Relaxed structures from a DFT study of NH2 adsorbed on Al/Sc-terminated Al3Sc(111)

They can include metastable forms and reference structures, such as a clean host or a free molecule. Learned potentials proposed many of the starting structures, and made any amorphous part.

A slab (Al48H2NSc16), relaxed in rev-vdW-DF2 with the first 32 atoms held:
67
Lattice="11.5808 0 0 -5.7904 10.0292 0 0 0 22.5" pbc="T T F"
Sc 0 0 6
Al 2.895 0 6
Sc 5.79 0 6
Al 8.686 0 6
Al -1.448 2.507 6
Al 1.448 2.507 6
Al 4.343 2.507 6
Al 7.238 2.507 6
Sc -2.895 5.015 6
Al 0 5.015 6
Sc 2.895 5.015 6
Al 5.79 5.015 6
Al -4.343 7.522 6
Al -1.448 7.522 6
Al 1.448 7.522 6
Al 4.343 7.522 6
Al 1.448 0.836 8.364
Al 4.343 0.836 8.364
Al 7.238 0.836 8.364
Al 10.133 0.836 8.364
Sc 0 3.343 8.364
Al 2.895 3.343 8.364
Sc 5.79 3.343 8.364
Al 8.686 3.343 8.364
Al -1.448 5.85 8.364
Al 1.448 5.85 8.364
Al 4.343 5.85 8.364
Al 7.238 5.85 8.364
Sc -2.895 8.358 8.364
Al 0 8.358 8.364
Sc 2.895 8.358 8.364
Al 5.79 8.358 8.364
Sc 2.897 1.671 10.714
Al -1.439 4.195 10.728
Sc 0.002 6.706 10.733
Sc 5.797 6.661 10.688
Al 1.44 9.181 10.73
Al 0.01 1.679 10.769
Al 5.791 1.696 10.761
Sc 8.691 1.654 10.765
Al 4.368 4.147 10.757
Al 1.397 4.154 10.778
Al 7.206 4.15 10.772
Al -2.901 6.729 10.769
Al 2.896 6.695 10.752
Al -4.354 9.187 10.797
Al -1.503 9.178 10.763
Al 4.296 9.164 10.844
Al -1.369 2.694 13.049
Sc -2.906 5.043 13.049
Sc 2.888 4.992 13.045
Sc -0.031 10.026 13.034
Al 4.355 7.39 13.122
Sc 11.507 0.013 13.216
Al 1.443 2.522 13.246
Al 4.349 2.514 13.245
Al 5.782 4.96 13.241
Al -4.341 7.544 13.224
Al 1.491 7.566 13.224
Al 7.21 2.502 13.254
Al 0.006 5.053 13.271
Al -1.487 7.542 13.258
Al -2.917 10.01 13.253
Al 2.784 10.023 13.338
N 9.905 0.106 14.772
H 9.835 0.956 15.344
H 4.053 9.339 15.416

A slab (Al48H2NSc16), relaxed in rev-vdW-DF2 with the first 32 atoms held:
67
Lattice="11.5808 0 0 -5.7904 10.0292 0 0 0 22.5" pbc="T T F"
Sc 0 0 6
Al 2.895 0 6
Sc 5.79 0 6
Al 8.686 0 6
Al -1.448 2.507 6
Al 1.448 2.507 6
Al 4.343 2.507 6
Al 7.238 2.507 6
Sc -2.895 5.015 6
Al 0 5.015 6
Sc 2.895 5.015 6
Al 5.79 5.015 6
Al -4.343 7.522 6
Al -1.448 7.522 6
Al 1.448 7.522 6
Al 4.343 7.522 6
Al 1.448 0.836 8.364
Al 4.343 0.836 8.364
Al 7.238 0.836 8.364
Al 10.133 0.836 8.364
Sc 0 3.343 8.364
Al 2.895 3.343 8.364
Sc 5.79 3.343 8.364
Al 8.686 3.343 8.364
Al -1.448 5.85 8.364
Al 1.448 5.85 8.364
Al 4.343 5.85 8.364
Al 7.238 5.85 8.364
Sc -2.895 8.358 8.364
Al 0 8.358 8.364
Sc 2.895 8.358 8.364
Al 5.79 8.358 8.364
Sc 2.892 1.68 10.716
Sc 8.699 1.698 10.691
Al -2.916 6.699 10.732
Al 2.907 6.697 10.732
Sc 5.771 6.683 10.728
Al 0.009 1.72 10.763
Al 5.797 1.675 10.804
Al 4.377 4.148 10.759
Al -1.413 4.176 10.765
Al 1.425 4.177 10.76
Al 7.198 4.16 10.767
Sc 0.007 6.707 10.763
Al -4.306 9.17 10.771
Al -1.465 9.202 10.774
Al 1.489 9.175 10.839
Al 4.329 9.194 10.752
Sc 0.02 0.009 13.045
Sc 2.911 4.993 13.035
Sc 8.663 4.997 13.047
Al 8.78 0.058 13.104
Al -1.65 7.497 13.059
Al 7.226 2.507 13.233
Al 0.009 4.997 13.246
Al 5.784 4.968 13.246
Al 4.296 7.536 13.228
Al -2.911 10.014 13.232
Sc 0.026 9.963 13.219
Al -1.408 2.541 13.254
Al 1.444 2.514 13.257
Al 4.366 2.514 13.255
Al 1.518 7.449 13.337
Al 7.196 7.521 13.263
N 0.741 8.53 14.777
H 0.045 8.039 15.35
H 1.46 8.882 15.419
